Relaxed point defects in Ba2Fe6O11 (Pnnm)

Each is one defect in a periodic cell, named by the atoms that it adds and removes. Nearby atoms may have rearranged, and its site needn't be the most stable one. Unless it was free, the lattice is the bulk crystal's, which may come from another functional.

One interstitial Mg atom (Ba16Fe48MgO88), relaxed in r2SCAN+U with the lattice free:
153
Lattice="5.2257 -0.0096 8.9212 5.2207 -0.012 -8.9183 15.6215 23.0748 0.0073" pbc="T T T"
O 7.907 3.523 -7.513
Fe 13.023 11.515 -7.424
O 18.469 19.478 -7.214
Fe 8.403 4.837 -6.331
Fe 17.682 18.077 -6.32
O 10.285 8.005 -6.101
Fe 10.451 9.854 -6.052
O 15.719 15.064 -6.083
Fe 15.592 13.219 -6.047
Fe 5.263 0.01 -5.933
O 12.271 10.342 -5.937
O 13.782 12.679 -5.94
O 19.201 21.947 -5.866
O 6.994 1.243 -5.809
O 4.296 1.052 -4.484
Fe 8.212 2.257 -4.47
O 8.049 4.209 -4.48
Ba 13.204 7.989 -4.465
O 14.719 10.247 -4.459
Fe 13.023 11.526 -4.453
O 11.339 12.772 -4.451
O 17.884 18.265 -4.464
O 21.649 22.032 -4.451
Fe 18.241 22.995 -4.475
Ba 5.311 3.303 -4.413
Ba 12.853 15.09 -4.447
Ba 20.233 19.828 -4.444
O 6.99 1.24 -3.124
O 12.253 10.36 -3.03
O 13.8 12.663 -3.027
O 19.216 21.968 -3.026
Fe 5.256 0.024 -2.95
Fe 10.453 9.86 -2.881
Fe 15.584 13.223 -2.874
O 15.656 15.072 -2.88
O 10.29 8.012 -2.839
Fe 8.423 4.842 -2.655
Fe 17.637 18.083 -2.614
O 10.266 4.989 -2.472
O 21.009 18.069 -2.35
O 7.617 6.481 -2.268
O 15.787 18.109 -2.306
O 4.98 4.93 -2.227
O 12.839 6.659 -2.075
O 18.39 16.438 -2.103
O 13.172 16.472 -2.105
Fe 10.976 6.613 -1.858
Fe 5.793 6.577 -1.843
Fe 20.248 16.438 -1.843
Fe 15.026 16.462 -1.83
Fe 2.689 1.687 -1.655
O 18.345 19.506 -1.689
O 4.504 1.323 -1.581
Fe 7.92 1.678 -1.552
Fe 18.198 21.356 -1.593
Fe 13.021 11.521 -1.505
Fe 23.457 21.322 -1.547
O 21.709 21.969 -1.513
O 9.698 1.097 -1.449
O 7.939 3.556 -1.434
O 9.453 10.422 -1.421
O 14.68 10.382 -1.412
O 11.364 12.647 -1.42
O 16.586 12.653 -1.413
O 16.411 21.886 -1.409
O 1.72 1.261 -0.069
Ba 10.639 3.499 -0.095
Ba 8.376 8.314 -0.052
O 7.006 1.299 0.029
O 10.718 6.805 -0.008
O 5.549 6.882 -0.01
Ba 13.619 8.311 0.033
O 12.133 10.484 -0.016
O 17.355 10.476 -0.024
Fe 10.412 11.531 0.01
Fe 15.636 11.527 0.008
O 8.688 12.567 -0.012
O 13.91 12.557 -0.024
Ba 12.439 14.77 0.003
Ba 17.682 14.766 0.036
O 20.511 16.143 -0.009
O 15.328 16.205 0.003
Ba 15.496 19.498 0.043
Ba 20.701 19.553 -0.038
O 19.131 21.756 -0.018
O 24.434 21.779 0.029
Fe 15.647 23.063 0.002
Fe 20.876 23.055 -0.017
Ba 5.416 3.451 0.079
O 9.48 10.396 1.393
O 14.706 10.42 1.405
O 11.334 12.634 1.407
O 16.564 12.615 1.412
O 4.469 1.132 1.516
O 9.753 1.204 1.479
Fe 2.673 1.652 1.522
Fe 13.023 11.536 1.495
O 21.655 21.73 1.531
O 16.44 21.983 1.508
Fe 7.926 1.654 1.625
O 18.233 19.472 1.552
Fe 18.218 21.332 1.572
Fe 23.464 21.312 1.609
Fe 5.764 6.621 1.835
Fe 11.003 6.562 1.828
Fe 15.057 16.44 1.845
Fe 20.275 16.453 1.824
O 7.641 3.495 1.894
O 7.623 6.645 2.082
O 13.204 16.431 2.117
O 12.835 6.475 2.219
O 18.433 16.466 2.155
O 10.231 4.907 2.264
O 21.064 18.098 2.257
O 5.025 4.991 2.406
O 15.807 18.063 2.382
Fe 8.393 5.026 2.581
Fe 17.655 18.108 2.65
O 10.364 7.971 2.84
O 15.747 15.043 2.838
Fe 10.455 9.83 2.86
Fe 15.6 13.202 2.878
Fe 20.876 22.932 2.882
O 6.924 0.997 3.03
O 12.268 10.353 2.98
O 13.776 12.697 2.979
O 19.235 21.839 3.027
Ba 6.155 3.168 4.434
Ba 13.175 8.039 4.444
Ba 20.35 19.759 4.422
O 4.38 1.019 4.486
O 8.241 4.917 4.47
O 14.713 10.284 4.459
Fe 13.013 11.547 4.466
O 11.334 12.788 4.466
Ba 12.845 15.096 4.463
O 17.964 18.369 4.487
O 21.737 21.977 4.489
Mg 18.242 22.754 4.481
O 6.896 1.039 5.85
O 12.25 10.373 5.892
O 13.795 12.683 5.892
O 19.255 21.817 5.91
Fe 10.461 9.829 6.046
Fe 15.588 13.215 6.042
O 15.683 15.061 6.042
Fe 20.858 22.977 5.98
O 10.378 7.971 6.058
Fe 17.646 18.119 6.325
Fe 8.37 5.038 6.361
O 7.595 3.522 7.053
Fe 13.021 11.543 7.416
O 18.22 19.473 7.443
